Relaxed crystal structures

KLiHgS2 (I-4m2), relaxed in HSE06:
{"group": "I-4m2", "cell": {"a": 4.159, "c": 13.623}, "sites": [["K", "2a", 0, 0, 0], ["Li", "2c", 0, 0.5, 0.25], ["Hg", "2d", 0, 0.5, 0.75], ["S", "4e", 0, 0, 0.3595]]}

KCu3S2 (C2/m), relaxed in HSE06:
{"group": "C2/m", "cell": {"a": 14.778, "b": 3.939, "c": 8.276, "beta": 113.72}, "sites": [["K", "4i", 0.8662, 0, 0.4565], ["Cu", "4i", 0.9367, 0, 0.0953], ["Cu", "4i", 0.5975, 0, 0.1421], ["Cu", "4i", 0.3124, 0, 0.0812], ["S", "4i", 0.1941, 0, 0.1851], ["S", "4i", 0.4801, 0, 0.2573]]}

LiBiS2 (I41/amd), relaxed in HSE06:
{"group": "I4_1/amd", "origin": 2, "cell": {"a": 5.551, "c": 11.143}, "sites": [["Li", "4a", 0, 0.75, 0.125], ["Bi", "4b", 0, 0.25, 0.375], ["S", "8e", 0, 0.25, 0.125]]}

K2LiSb (Cmcm), relaxed in HSE06:
{"group": "Cmcm", "cell": {"a": 10.561, "b": 8.619, "c": 6.272}, "sites": [["K", "8g", 0.1686, 0.6346, 0.25], ["Li", "4a", 0, 0, 0], ["Sb", "4c", 0, 0.2508, 0.25]]}

LiBiS2 (R-3m), relaxed in HSE06:
{"group": "R-3m", "cell": {"a": 3.95, "c": 18.906}, "sites": [["Li", "3a", 0, 0, 0], ["Bi", "3b", 0, 0, 0.5], ["S", "6c", 0, 0, 0.2537]]}

KLi2Bi (Pmmn), relaxed in HSE06:
{"group": "Pmmn", "origin": 2, "cell": {"a": 4.853, "b": 7.186, "c": 6.647}, "sites": [["K", "2a", 0.25, 0.25, 0.392], ["Bi", "2b", 0.25, 0.75, 0.1779], ["Li", "4e", 0.25, 0.4475, 0.9005]]}
